Relaxed structures: amorphous SiO2/HfO2 with an oxide layer of 75% Ag and 25% Eu

Each slab has the added oxide between SiO2 below and HfO2 above. Learned potentials melted, quenched and relaxed it. DFT then relaxed only its middle, for up to 12 steps.

A slab (Ag6Eu2Hf24O102Si24), relaxed in r2SCAN:
158
Lattice="10.5 0 0 0 10.5 0 0 0 29" pbc="T T F"
O 3.967 4.629 5.349
O 3.258 1.998 5.584
O 1.226 3.705 5.64
O 4.621 7.228 5.682
Si 2.859 3.557 5.944
O 6.643 5.344 6.012
Si 5.016 5.669 6.096
O 6.356 9.007 6.346
O 9.648 1.973 6.412
O 9.304 4.615 6.392
O 8.404 7.239 6.45
O 3.869 9.921 6.401
Si 10.417 3.417 6.623
Si 4.815 8.59 6.616
O 8.76 9.915 6.573
Si 3.644 0.997 6.831
Si 8.084 5.656 6.777
Si 7.81 8.662 6.978
Si 8.967 0.831 7.361
O 5.014 1.647 7.42
O 2.965 3.715 7.555
O 4.716 5.544 7.674
O 7.546 1.38 7.919
O 2.458 1.23 7.973
O 0.539 3.223 8.142
O 4.599 8.04 8.145
O 2.336 6.853 8.329
O 8.011 5.58 8.405
Si 2.073 2.758 8.508
Si 6.07 1.26 8.567
Si 3.93 6.607 8.572
O 7.625 8.585 8.611
O 9.85 0.458 8.656
O 5.637 10.237 8.935
O 10.43 6.488 9.129
O 0.984 8.976 9.221
Si 1.246 7.381 9.444
Si 9.063 5.812 9.608
Si 6.554 9.16 9.694
Si 0.24 10.255 9.81
O 6.18 2.183 9.901
O 9.427 4.294 10.042
O 2.317 3.084 10.06
O 4.228 5.937 10.061
O 1.324 0.79 10.369
O 5.575 8.244 10.577
O 7.37 10.002 10.816
O 8.452 6.577 10.952
O 1.649 7.136 10.957
O 9.954 9.788 11.15
Si 1.671 2.119 11.216
Si 6.476 2.672 11.408
Si 9.563 3.796 11.546
Si 4.551 5.282 11.537
O 5.485 3.92 11.63
O 0.225 2.717 11.757
O 8.041 3.151 11.833
Si 5.154 8 12.124
O 5.45 6.428 12.321
O 6.382 1.33 12.4
O 2.704 1.84 12.37
O 3.198 5.068 12.39
Si 7.013 10.307 12.354
O 9.918 5.108 12.485
Si 8.996 6.49 12.509
O 3.651 8.276 12.657
Si 9.849 9.475 12.721
Ag 3.053 10.316 12.678
O 9.961 7.802 12.85
Eu 2.021 6.83 13.025
O 5.999 9.164 12.976
O 8.383 10.079 13.183
O 7.984 6.37 13.72
O 0.429 10.109 13.696
Ag 8.603 2.339 13.835
Ag 2.674 3.483 13.989
O 2.914 6.028 15.092
Ag 4.58 9.433 15.077
O 2.134 1.841 15.338
O 5.705 6.091 15.323
O 9.614 1.585 15.443
Ag 0.949 5.177 15.521
Hf 0.837 0.433 15.566
O 9.463 4.519 15.575
Hf 7.688 5.689 15.616
O 2.292 9.307 15.638
Si 4.276 5.701 15.962
O 7.265 3.982 16.576
O 4.327 4.179 16.565
Hf 9.25 2.925 16.938
O 7.875 7.014 17.07
O 0.392 9.619 17.241
O 4.117 6.77 17.256
O 0.535 1.714 17.421
Eu 2.518 2.83 17.393
O 0.714 7.071 17.39
Hf 2.353 8.428 17.423
O 4.404 9.29 17.398
O 4.399 1.608 17.458
O 7.645 1.774 17.54
O 7.723 9.453 17.581
Hf 5.907 2.947 17.726
Hf 6.066 8.31 17.928
Hf 9.438 8.271 17.922
O 10.159 4.306 18.202
O 2.461 4.67 18.68
O 2.378 9.805 18.853
Hf 4.214 0.335 19.011
Hf 0.593 0.496 19.041
O 5.608 4.399 18.975
Hf 0.762 5.773 19.001
Hf 7.75 0.435 19.062
Hf 4.153 5.726 19.09
Ag 8.055 4.817 19.162
O 5.963 9.748 19.311
O 9.48 9.716 19.335
O 2.462 1.709 19.441
O 2.479 7.104 19.43
O 5.752 7.097 19.423
O 9.421 1.737 19.488
O 5.963 1.752 19.475
O 9.612 7.03 19.458
O 0.695 0.61 21.116
O 4.2 0.611 21.121
O 7.697 0.613 21.119
O 0.698 5.86 21.116
O 4.199 5.861 21.119
O 7.693 5.861 21.121
O 0.699 3.136 21.311
O 4.201 3.138 21.312
O 7.694 3.139 21.313
O 0.698 8.388 21.311
O 4.2 8.387 21.312
O 7.696 8.389 21.311
Hf 2.45 2.022 21.599
Hf 5.947 2.021 21.603
Hf 9.447 2.022 21.601
Hf 2.448 7.273 21.598
Hf 5.948 7.271 21.602
Hf 9.447 7.273 21.6
Hf 0.699 4.608 22.7
Hf 4.2 4.607 22.703
Hf 7.697 4.607 22.705
Hf 0.699 9.86 22.701
Hf 4.2 9.857 22.703
Hf 7.698 9.858 22.703
O 2.444 0.653 23.073
O 5.952 0.651 23.079
O 9.45 0.652 23.076
O 2.451 3.46 23.126
O 5.946 3.457 23.134
O 9.447 3.458 23.127
O 2.445 5.902 23.069
O 5.948 5.9 23.077
O 9.45 5.899 23.07
O 2.45 8.712 23.124
O 5.949 8.709 23.13
O 9.447 8.71 23.126

A slab (Ag6Eu2Hf24O102Si24), relaxed in r2SCAN:
158
Lattice="10.5 0 0 0 10.5 0 0 0 29" pbc="T T F"
O 4.016 4.548 5.404
O 1.372 5.433 5.523
O 9.2 5.596 5.475
O 5.059 8.904 5.484
O 6.581 5.103 5.609
O 3.246 7.139 5.583
O 7.426 7.683 5.649
O 7.062 10.428 5.721
O 5.934 2.507 5.767
O 8.515 2.015 5.87
O 2.529 9.743 5.862
O 0.161 3.307 6.043
Si 2.9 5.617 5.991
Si 5.436 4.038 6.075
Si 7.759 6.128 6.058
O 0.315 0.647 6.173
Si 0.003 4.905 6.196
Si 3.629 8.592 6.155
Si 6.535 8.962 6.15
Si 7.073 1.446 6.301
Si 9.963 1.967 6.573
Si 1.467 10.311 6.946
O 2.956 5.472 7.616
O 5.168 4.098 7.69
O 7.894 6.068 7.669
O 0.84 8.974 7.665
O 10.377 5.223 7.795
O 3.792 8.636 7.791
O 6.391 8.9 7.789
O 7.075 1.338 7.919
O 2.117 0.875 8.02
O 5.305 6.587 8.15
O 9.82 1.981 8.193
Si 4.356 5.309 8.414
O 4.625 1.343 8.499
Si 5.158 8.145 8.532
Si 9.157 5.873 8.648
O 9.639 7.384 8.998
Si 10.419 8.763 9.015
O 9.36 10.001 8.998
Si 6.054 1.803 9.091
Si 3.244 0.923 9.187
Si 9.637 1.018 9.462
O 6.471 3.294 9.703
O 8.841 5.06 9.985
O 4.094 5.183 10.018
O 3.392 10.034 9.973
O 5.168 8.255 10.129
O 0.509 1.089 10.272
O 2.867 1.936 10.409
O 0.71 8.826 10.423
O 8.581 1.507 10.561
O 5.865 1.259 10.665
Ag 10.357 4.003 10.969
Si 4.117 9.075 11.049
Si 6.189 2.78 11.245
Si 1.623 1.43 11.346
Si 4.268 5.065 11.638
O 2.895 8.223 11.691
O 5.078 3.68 11.949
Ag 8.123 5.499 11.924
Si 1.433 8.961 11.859
O 1.218 2.799 12.141
O 1.805 0.065 12.206
Si 8.368 1.377 12.191
O 4.909 9.753 12.245
O 7.545 0.012 12.43
O 7.358 2.694 12.368
O 2.851 4.813 12.379
O 5.052 6.247 12.406
O 0.632 8.324 13.088
O 9.593 1.544 13.158
Si 6.19 10.083 13.19
Si 2.136 3.645 13.251
Ag 9.499 7.128 13.675
O 3.043 2.472 13.872
O 6.557 8.712 13.933
O 7.731 5.91 13.985
O 5.663 0.816 14.1
Hf 6.02 6.87 14.05
O 1.047 4.349 14.209
Ag 2.055 8.633 14.678
Ag 6.25 3.233 14.772
Eu 9.922 2.834 14.935
Hf 3.936 1.055 15.011
O 3.664 9.678 15.548
Ag 1.733 5.758 15.61
O 5.003 6.957 15.675
O 8.045 2.95 15.99
O 4.557 2.236 16.349
O 0.818 2.179 16.363
O 2.343 7.052 17.09
Hf 4.319 8.18 17.127
O 5.719 9.44 17.663
O 10.013 9.498 17.7
O 9.72 4.338 17.789
O 6.196 4.378 17.826
Hf 7.912 3.143 17.946
O 2.708 3.715 17.986
O 2.729 9.363 17.968
Hf 1.01 8.339 18.079
Hf 0.772 2.904 18.184
Hf 4.657 3.005 18.216
O 6.508 1.811 18.483
O 9.332 1.848 18.565
O 4.697 6.796 18.656
O 0.594 6.745 19.137
O 1.172 1.276 19.243
O 4.202 1.362 19.212
Eu 2.679 5.582 19.224
O 7.933 6.626 19.151
Hf 9.744 0.094 19.342
Hf 6.048 10.496 19.281
Hf 6.224 5.676 19.392
Hf 2.76 0.087 19.538
Hf 9.553 5.508 19.457
O 7.914 9.854 19.828
O 0.803 4.194 19.899
O 7.918 4.153 19.875
O 4.562 4.284 19.884
O 0.941 9.339 19.908
O 4.433 9.441 20.019
O 6.176 0.17 21.55
O 2.674 5.419 21.54
O 6.176 5.42 21.54
O 9.674 5.419 21.539
O 2.673 0.171 21.552
O 9.672 0.171 21.555
O 2.674 2.89 21.739
O 6.172 2.891 21.74
O 9.672 2.892 21.741
O 2.674 8.145 21.744
O 6.173 8.144 21.743
O 9.674 8.144 21.745
Hf 0.924 4.005 22.021
Hf 4.423 4.004 22.023
Hf 7.922 4.006 22.022
Hf 0.924 9.258 22.037
Hf 4.424 9.257 22.034
Hf 7.923 9.258 22.035
Hf 2.673 1.421 23.134
Hf 6.173 1.419 23.133
Hf 9.672 1.423 23.135
Hf 2.673 6.666 23.126
Hf 6.173 6.667 23.126
Hf 9.673 6.665 23.126
O 0.924 0.125 23.511
O 4.428 0.123 23.508
O 7.921 0.124 23.511
O 0.923 5.371 23.496
O 4.425 5.37 23.497
O 7.926 5.372 23.496
O 0.923 2.567 23.551
O 4.422 2.565 23.554
O 7.921 2.567 23.552
O 0.923 7.811 23.555
O 4.422 7.811 23.556
O 7.921 7.811 23.555

A slab (Ag6Eu2Hf24O102Si24), relaxed in r2SCAN:
158
Lattice="10.5 0 0 0 10.5 0 0 0 29" pbc="T T F"
O 6.726 3.791 5.319
O 4.233 2.712 5.389
O 1.91 1.123 5.779
O 9.252 4.657 5.815
Si 5.255 3.833 6.004
O 4.84 5.424 5.983
O 0.233 6.815 6.132
O 0.331 9.541 6.154
Si 3.357 1.663 6.305
Si 7.985 3.82 6.347
O 4.16 0.255 6.533
O 8.543 8.26 6.608
O 8.288 2.269 6.666
Si 10.364 5.351 6.771
Si 10.164 8.204 6.767
Si 1.011 0.326 6.88
O 1.026 4.237 6.914
O 6.202 9.382 7.007
O 4.175 7.852 7.139
Si 4.406 6.244 7.349
Si 4.647 9.438 7.386
O 10.489 1.35 7.585
O 2.946 2.609 7.586
O 5.408 3.419 7.601
O 7.623 4.59 7.737
O 3.037 5.492 7.74
Si 7.622 9.087 7.661
Si 8.918 1.454 7.904
Si 2.288 4.052 7.915
O 8.337 10.475 7.997
O 1.908 10.267 8.104
O 9.9 5.67 8.303
O 10.433 8.205 8.382
Si 6.268 4.406 8.59
O 5.475 5.844 8.557
O 4.267 9.809 8.927
O 7.386 8.302 9.046
O 8.599 2.178 9.301
Si 10.288 6.881 9.309
Si 2.79 10.188 9.447
O 1.811 3.962 9.458
O 6.546 3.712 10.012
O 1.111 6.407 10.111
O 3.022 0.958 10.439
O 2.239 8.972 10.377
Si 7.85 2.879 10.541
O 9.222 7.277 10.488
Si 7.841 8.119 10.569
Si 1.727 5.01 10.701
O 7.888 9.618 11.21
O 8.754 3.952 11.322
O 5.42 0.242 11.378
O 3.096 5.155 11.482
O 6.817 7.252 11.468
O 7.484 1.741 11.614
O 4.242 7.688 11.571
Si 3.956 0.862 11.795
Si 2.901 8.54 11.782
Si 6.947 0.259 11.889
O 0.723 4.435 11.856
Si 5.492 7.101 12.397
Si 9.855 3.951 12.521
O 3.303 10.003 12.564
O 4.01 2.162 12.68
O 5.393 5.583 12.919
O 1.931 7.999 12.932
O 9.963 2.468 13.161
Eu 3.463 4.207 13.382
Ag 7.338 5.238 13.542
O 6.991 10.45 13.497
O 9.376 4.94 13.732
O 5.675 8.109 13.718
O 1.044 0.601 14.057
Si 6.905 9.041 14.299
Hf 2.03 9.502 14.321
Si 0.468 2.072 14.408
O 1.629 3.192 14.483
Ag 0.054 6.649 14.483
O 8.248 8.173 14.502
O 3.912 5.869 15.258
Ag 8.267 3.425 15.466
O 1.171 8.252 15.562
O 3.502 9.846 15.6
O 9.988 1.812 15.71
Ag 5.686 4.757 15.915
O 6.527 9.344 15.865
Ag 1.991 5.021 15.951
Ag 6.322 1.265 16.14
Eu 4.458 7.783 16.301
O 8.969 6.304 16.631
Hf 8.159 8.081 16.598
O 4.184 2.312 16.699
O 9.602 9.512 17.068
O 6.338 6.877 17.164
Hf 3.43 0.597 17.269
O 1.421 0.136 17.449
O 0.863 3.562 17.399
O 6.391 3.349 17.485
Hf 0.915 8.652 17.546
Hf 9.919 1.126 17.636
O 0.88 6.413 17.579
O 9.014 3.096 17.802
Hf 9.89 4.998 17.857
O 5.027 10.182 17.926
O 2.939 7.883 17.985
O 8.063 0.898 18.526
Hf 4.592 3.238 18.544
O 7.823 8.437 18.606
O 3.134 1.867 18.934
O 3.103 4.64 18.885
Hf 1.576 3.111 19.148
Hf 7.506 3.121 19.112
O 8.267 5.146 19.109
Hf 6.799 6.64 19.113
Hf 6.608 10.053 19.113
Hf 2.06 6.494 19.182
O 0.229 1.623 19.456
O 0.68 8.125 19.481
O 5.807 1.754 19.554
O 5.746 4.785 19.551
O 0.526 4.92 19.631
O 5.637 8.262 19.689
O 1.702 3.161 21.228
O 6.952 3.164 21.227
O 1.699 6.652 21.229
O 6.951 6.654 21.229
O 1.698 10.152 21.225
O 6.947 10.157 21.224
O 4.424 3.154 21.428
O 9.673 3.155 21.422
O 4.422 6.652 21.428
O 9.672 6.654 21.425
O 4.419 10.15 21.422
O 9.671 10.156 21.416
Hf 0.285 1.405 21.707
Hf 5.533 1.402 21.709
Hf 0.288 4.905 21.712
Hf 5.538 4.904 21.715
Hf 0.284 8.404 21.708
Hf 5.534 8.402 21.711
Hf 2.949 3.151 22.815
Hf 8.2 3.154 22.811
Hf 2.948 6.649 22.817
Hf 8.2 6.654 22.814
Hf 2.947 10.148 22.812
Hf 8.199 10.154 22.808
O 1.651 1.406 23.181
O 4.092 1.396 23.235
O 6.902 1.408 23.181
O 9.344 1.402 23.233
O 1.655 4.904 23.19
O 4.097 4.9 23.241
O 6.906 4.907 23.191
O 9.347 4.903 23.235
O 1.651 8.401 23.184
O 4.093 8.402 23.239
O 6.903 8.409 23.182
O 9.344 8.408 23.233

A slab (Ag6Eu2Hf24O102Si24), relaxed in r2SCAN:
158
Lattice="10.5 0 0 0 10.5 0 0 0 29" pbc="T T F"
O 2.177 1.953 5.064
O 4.917 3.121 5.326
O 10.025 1.533 5.482
O 7.594 2.522 5.579
O 1.139 9.95 5.584
O 7.888 10.375 5.711
Si 1.027 1.058 5.843
Si 3.613 2.255 5.837
O 4.228 0.771 6.011
Si 8.544 1.323 6.127
O 7.317 7.693 6.108
Si 6.32 3.353 6.163
O 6.665 4.953 6.171
O 0.892 7.412 6.323
O 9.104 5.886 6.444
O 3.289 8.769 6.462
Si 1.653 8.799 6.631
O 0.946 4.78 6.665
Si 7.343 9.203 6.711
Si 7.544 6.204 6.751
Si 0.102 6.146 6.973
Si 4.272 9.977 6.981
O 3.107 3.1 7.137
O 5.803 9.532 7.103
O 1.308 1.248 7.448
O 6.145 2.661 7.642
Si 2.081 4.221 7.673
O 8.712 1.345 7.772
O 3.034 5.487 8.028
O 8.376 9.32 7.991
O 1.35 9.315 8.173
O 7.179 6.339 8.33
O 3.615 0.023 8.366
Si 2.012 0.276 8.559
O 10.498 6.438 8.552
Si 8.544 0.18 8.895
O 1.338 3.59 8.961
Si 5.698 3.059 9.165
O 4.936 4.444 9.248
Si 3.667 5.54 9.573
Si 6.468 6.764 9.725
O 9.829 0.449 9.827
O 7.256 0.295 9.867
O 4.694 1.967 9.858
O 4.831 6.704 9.862
Si 0.73 6.645 10.037
O 2.383 6.721 9.993
O 6.692 8.336 10.009
O 1.816 0.656 10.092
O 7.035 3.08 10.111
Si 1.355 3.958 10.529
Ag 3.398 8.62 10.516
Si 0.428 1.039 10.85
O 2.934 4.426 10.816
O 0.413 5.229 10.832
O 7.263 6.002 10.902
O 0.285 7.904 10.916
Si 6.602 9.68 10.867
O 5 10.105 11.042
Si 4.679 1.206 11.264
O 0.664 2.655 11.251
Si 7.125 2.827 11.709
Ag 9.064 8.553 11.925
O 3.341 1.399 12.114
O 6.017 1.66 12.123
O 0.127 0.439 12.294
O 8.552 2.384 12.252
O 7.266 9.646 12.325
O 6.505 4.109 12.502
Si 7.094 5.631 12.464
Ag 1.478 8.806 12.522
Ag 3.631 4.484 13.052
O 8.574 5.583 13.15
O 6.089 6.601 13.241
Hf 10.077 1.99 13.527
Si 2.978 1.05 13.704
O 2.69 9.971 13.868
O 1.639 1.961 14.048
Eu 6.756 0.403 14.258
O 4.4 1.487 14.417
O 8.975 0.916 14.681
Si 8.945 5.146 14.681
O 9.342 3.525 14.773
Hf 5.936 7.178 15.149
O 6.239 9.012 15.081
O 3.984 4.353 15.218
O 10.218 5.897 15.267
O 7.51 5.563 15.509
O 4.027 6.956 15.458
Ag 2.357 8.582 15.523
O 6.812 2.418 15.574
Hf 4.93 2.786 15.971
Ag 1.724 2.603 16.267
Hf 8.692 1.945 16.521
O 7.497 0.386 16.932
O 0.045 1.125 16.861
O 3.795 1.476 16.919
Hf 3.738 5.604 16.916
Eu 0.25 5.266 17.276
O 5.882 6.902 17.325
O 1.952 7.031 17.315
O 5.393 4.342 17.395
O 2.281 4.407 17.378
O 8.723 3.828 17.461
Hf 7.28 5.193 17.54
O 8.826 6.592 17.616
Hf 3.734 0.637 18.64
Hf 0.41 0.449 18.657
O 5.124 9.576 18.727
O 2.295 9.671 18.675
Hf 6.997 0.253 18.782
O 8.929 1.402 18.859
O 5.567 1.706 18.921
O 1.959 1.751 18.953
O 10.453 8.931 18.983
Hf 1.867 7.738 19.113
Hf 9.025 7.585 19.248
Hf 5.634 7.673 19.156
O 3.775 6.669 19.274
O 7.441 8.814 19.332
O 7.159 6.128 19.474
O 0.3 6.299 19.471
O 0.235 3.582 20.349
O 3.764 3.645 20.373
O 7.276 3.571 20.359
O 0.217 1.036 20.647
O 3.763 1.115 20.666
O 7.257 1.054 20.686
Hf 8.999 2.522 20.769
Hf 2.009 2.618 20.82
Hf 5.514 2.603 20.814
O 1.994 7.019 21.214
O 5.496 7.018 21.209
O 9.008 7.014 21.213
Hf 0.266 5.481 21.413
Hf 3.766 5.484 21.411
Hf 7.27 5.482 21.411
O 2.015 4.495 21.91
O 5.516 4.498 21.908
O 9.014 4.492 21.918
O 1.999 9.589 21.891
O 5.504 9.591 21.879
O 8.999 9.585 21.894
Hf 0.245 0.188 22.438
Hf 3.746 0.19 22.428
Hf 7.247 0.189 22.439
O 2.005 1.526 22.593
O 5.503 1.525 22.595
O 9.006 1.521 22.611
Hf 2.002 7.921 23.02
Hf 5.502 7.926 23.014
Hf 9.005 7.918 23.021
O 7.256 6.673 23.149
O 0.256 6.667 23.158
O 3.755 6.671 23.152
O 0.251 9.107 23.739
O 3.757 9.112 23.731
O 7.245 9.11 23.74

A slab (Ag6Eu2Hf24O102Si24), relaxed in r2SCAN:
158
Lattice="10.5 0 0 0 10.5 0 0 0 29" pbc="T T F"
O 7.251 0.693 5.476
O 0.292 7.362 5.507
O 4.544 0.043 5.56
O 1.915 9.595 5.631
O 9.718 9.804 5.592
O 3.735 7.748 5.701
O 5.562 2.706 5.95
O 0.119 4.393 5.924
Si 5.759 1.071 6.113
Si 0.486 8.895 6.076
Si 3.477 9.357 6.082
Si 8.717 0.44 6.208
O 9.642 1.796 6.206
O 4.323 5.068 6.206
Si 0.344 5.976 6.403
Si 3.5 6.407 6.663
Si 5.507 4.121 6.822
Si 10.071 3.192 6.919
O 1.92 6.02 6.881
O 6.832 5.11 6.953
O 9.479 6.137 7.333
O 5.866 0.78 7.709
O 8.721 3.647 7.683
O 0.529 8.757 7.71
O 3.595 9.379 7.71
O 8.28 10.356 7.679
Si 8.234 5.179 7.82
O 0.654 3.058 8.135
O 4.152 6.838 8.09
O 6.113 8.684 8.096
O 5.189 3.599 8.33
Si 6.819 10.139 8.363
Si 4.563 8.34 8.514
O 0.574 0.648 8.706
Si 0.458 9.596 9.082
O 7.865 5.718 9.346
Si 0.465 2.071 9.393
O 7.052 2.651 9.647
Si 5.588 3.304 9.819
O 7.045 10.396 9.925
O 1.72 9.096 10.031
O 9.666 9.215 9.999
O 9.508 2.003 10.073
O 4.554 8.592 10.111
O 1.544 2.365 10.49
O 5.818 4.74 10.582
O 4.574 2.47 10.715
Si 8.24 2.654 10.737
Si 7.373 5.258 10.856
O 8.491 4.14 11.244
Ag 3.844 5.868 11.184
Si 7.081 0.277 11.483
Si 1.883 8.536 11.574
Si 9.493 8.994 11.607
Si 4.793 9.063 11.667
O 1.99 6.944 11.751
O 5.54 0.012 11.914
O 7.556 1.789 11.945
O 8.68 7.649 11.931
Si 1.639 2.536 12.105
O 2.763 3.819 12.118
O 8.382 10.072 12.133
Si 3.998 2.688 12.247
O 7.104 5.893 12.306
O 5.895 8.037 12.262
O 0.477 9.084 12.282
O 3.283 9.134 12.252
O 2.87 1.507 12.561
O 0.235 2.459 12.803
Si 7.318 7.401 12.849
O 5.106 2.875 13.345
Ag 2.129 5.814 13.629
Eu 9.175 1.611 14.269
O 7.547 7.665 14.396
O 5.892 9.734 14.548
O 9.217 10.018 14.631
O 2.214 4.038 14.835
Eu 5.126 1.227 14.89
Ag 4.658 7.921 15.097
O 7.254 1.298 15.525
O 0.373 2.024 15.606
Ag 4.208 4.758 15.635
Ag 0.436 9.238 15.57
Hf 7.554 9.41 15.596
O 3.078 1.663 15.66
Si 1.85 2.742 15.685
O 6.093 8.489 16.946
O 1.443 8.243 17.112
O 8.694 8.162 17.147
O 5.232 2.886 17.173
O 5.519 5.653 17.219
Ag 3.395 6.821 17.192
O 8.721 0.269 17.346
O 5.192 0.429 17.316
O 1.826 2.988 17.323
O 1.394 5.582 17.316
O 8.762 2.812 17.378
O 8.755 5.654 17.45
O 1.729 0.476 17.627
Hf 7.019 1.718 17.651
Hf 10.457 6.888 17.745
Hf 3.526 1.627 17.809
Hf 10.457 1.655 17.78
Hf 7.091 6.876 17.763
O 3.611 8.476 18.745
Hf 5.21 4.332 18.844
Hf 5.313 9.482 18.816
Hf 8.758 4.224 18.902
Hf 1.8 4.412 18.894
Hf 1.823 9.412 18.854
Hf 8.754 9.485 18.929
O 0.056 3.144 19.107
O 3.533 3.124 19.113
O 6.951 3.167 19.066
O 10.479 8.349 19.148
O 7.037 8.303 19.233
O 7.006 0.401 19.268
O 3.507 5.58 19.336
O 3.588 0.366 19.38
O 10.362 0.387 19.358
O 6.977 5.627 19.366
O 10.484 5.655 19.391
O 1.753 4.479 20.996
O 5.253 4.477 20.994
O 8.75 4.479 20.997
O 1.754 9.729 20.993
O 5.251 9.726 20.995
O 8.75 9.729 20.992
O 1.753 1.756 21.189
O 5.252 1.753 21.189
O 8.752 1.755 21.188
O 1.751 7.004 21.187
O 5.252 7.001 21.189
O 8.751 7.003 21.188
Hf 0.002 0.641 21.476
Hf 3.501 0.638 21.48
Hf 7.001 0.638 21.479
Hf 0.001 5.889 21.48
Hf 3.501 5.888 21.477
Hf 7.001 5.888 21.48
Hf 1.753 3.224 22.58
Hf 5.253 3.223 22.578
Hf 8.752 3.224 22.579
Hf 1.753 8.474 22.576
Hf 5.252 8.472 22.578
Hf 8.752 8.474 22.576
O 0.001 9.767 22.945
O 0.002 2.076 23.004
O 3.502 2.074 23.006
O 7.003 2.074 23.005
O 0.002 4.517 22.952
O 3.503 4.515 22.951
O 6.999 4.515 22.952
O 0.002 7.327 23.003
O 3.501 7.324 23.002
O 7.002 7.324 23.005
O 3.501 9.765 22.952
O 7.002 9.765 22.951

A slab (Ag6Eu2Hf24O102Si24), relaxed in r2SCAN:
158
Lattice="10.5 0 0 0 10.5 0 0 0 28" pbc="T T F"
O 6.674 5.241 5.021
O 9.338 4.465 5.161
O 8.583 6.984 5.25
O 5.724 2.921 5.265
O 5.652 0.36 5.394
O 0.932 2.723 5.537
O 3.814 4.537 5.476
O 0.122 8.522 5.492
O 7.84 9.416 5.488
O 5.369 8.294 5.641
O 1.144 0.239 5.735
Si 5.435 4.437 5.719
Si 8.158 5.497 5.65
O 3.397 1.702 5.828
O 3.029 6.829 5.857
Si 9.041 8.372 5.906
Si 5.002 1.686 6.011
Si 0.051 3.935 6.115
Si 6.322 9.556 6.054
Si 1.845 1.586 6.237
O 1.177 5.092 6.337
Si 1.333 9.261 6.339
Si 2.759 5.348 6.438
O 2.973 9.179 6.382
Si 4.019 7.942 6.473
O 5.596 4.886 7.282
O 8.157 5.403 7.278
O 9.838 3.473 7.51
O 8.956 8.503 7.528
O 5.412 1.902 7.556
O 6.14 9.698 7.672
O 1.737 1.59 7.857
O 4.577 7.365 7.909
O 0.969 8.95 7.896
O 3.217 5.222 8.021
Si 8.679 4.283 8.328
Si 4.744 5.787 8.335
Si 9.995 9.21 8.541
O 9.903 0.354 8.59
O 7.448 3.324 8.786
Si 6.187 2.347 8.921
Si 0.73 1.294 9.105
Si 5.785 10.053 9.22
O 4.191 10.367 9.522
O 6.604 0.935 9.574
O 9.27 4.815 9.676
O 5.245 5.737 9.829
O 0.507 2.756 9.899
O 10.083 8.188 9.863
O 1.557 0.259 10.034
O 5.312 3.182 10.008
O 6.355 8.925 10.191
Ag 2.819 3.308 10.568
Si 10.311 4.112 10.72
Si 3.022 10.332 10.661
Si 5.528 4.561 10.924
O 0.677 5.551 10.887
Si 10.388 7.05 11.038
O 2.923 8.826 11.238
O 6.95 4.951 11.598
O 8.986 6.648 11.685
O 3.156 0.972 11.81
Si 6.652 9.114 11.809
Ag 8.494 1.57 11.917
O 9.625 3.47 11.999
O 4.4 4.381 12.004
O 8.031 9.924 11.996
O 0.728 7.877 12.175
O 6.646 7.546 12.326
Si 7.598 6.251 12.373
Si 2.333 8.04 12.54
O 5.428 9.835 12.537
Ag 10.131 9.965 12.487
O 2.835 6.546 12.774
O 2.291 3.175 12.977
Si 2.424 1.575 13.173
O 0.971 0.925 13.471
Hf 3.26 4.865 13.646
O 7.821 5.908 13.944
O 2.631 8.919 13.869
Ag 8.876 3.596 14.036
O 3.438 1.247 14.406
Eu 4.69 9.809 14.546
O 4.935 5.39 14.561
Ag 10.448 0.287 15.166
O 6.704 0.496 15.288
Hf 6.427 6.254 15.323
O 2.305 4.692 15.378
O 6.42 8.248 15.392
Ag 1.471 8.165 15.485
O 7.575 3.775 15.798
Hf 6.548 2.164 16.402
Eu 2.802 1.685 16.55
O 4.764 2.847 16.623
Hf 7.376 9.626 16.641
O 0.696 6.752 16.818
O 9.31 10.078 16.775
O 4.157 10.432 16.823
O 3.907 6.766 17.026
Hf 2.303 5.528 17.151
O 9.904 3.731 17.276
O 6.738 6.014 17.306
Hf 8.119 4.508 17.734
O 6.731 0.675 17.814
O 2.583 3.538 17.883
O 1.135 1.316 17.963
O 6.291 8.7 18.088
O 6.681 3.272 18.273
Hf 5.111 7.079 18.536
Hf 4.658 3.43 18.624
O 1.102 8.841 18.588
Hf 5.009 10.293 18.609
Hf 10.329 10.362 18.637
Hf 0.543 3.191 18.727
Hf 0.062 7.148 18.726
O 1.153 5.337 18.869
O 4.052 1.603 19.107
O 4.18 5.286 19.126
O 8.989 5.546 19.132
O 9.126 8.666 19.125
O 9.482 1.752 19.211
O 4.006 8.643 19.172
O 5.173 3.466 20.763
O 10.424 3.481 20.769
O 5.18 6.962 20.771
O 10.432 6.986 20.78
O 5.179 10.463 20.768
O 10.43 10.472 20.772
O 2.643 3.469 20.956
O 7.896 3.476 20.962
O 2.65 6.972 20.967
O 7.902 6.975 20.975
O 2.649 10.47 20.964
O 7.899 10.47 20.968
Hf 3.76 1.72 21.245
Hf 9.009 1.725 21.249
Hf 3.764 5.219 21.246
Hf 9.014 5.225 21.259
Hf 3.765 8.72 21.251
Hf 9.018 8.725 21.263
Hf 1.176 3.473 22.352
Hf 6.421 3.469 22.351
Hf 1.181 6.975 22.362
Hf 6.427 6.967 22.359
Hf 1.176 10.473 22.357
Hf 6.425 10.468 22.356
O 5.124 1.72 22.721
O 10.375 1.732 22.723
O 5.128 5.212 22.724
O 10.383 5.229 22.732
O 5.13 8.716 22.729
O 10.381 8.733 22.743
O 2.319 1.724 22.774
O 7.566 1.721 22.774
O 2.325 5.219 22.773
O 7.571 5.218 22.783
O 2.325 8.725 22.78
O 7.571 8.721 22.785
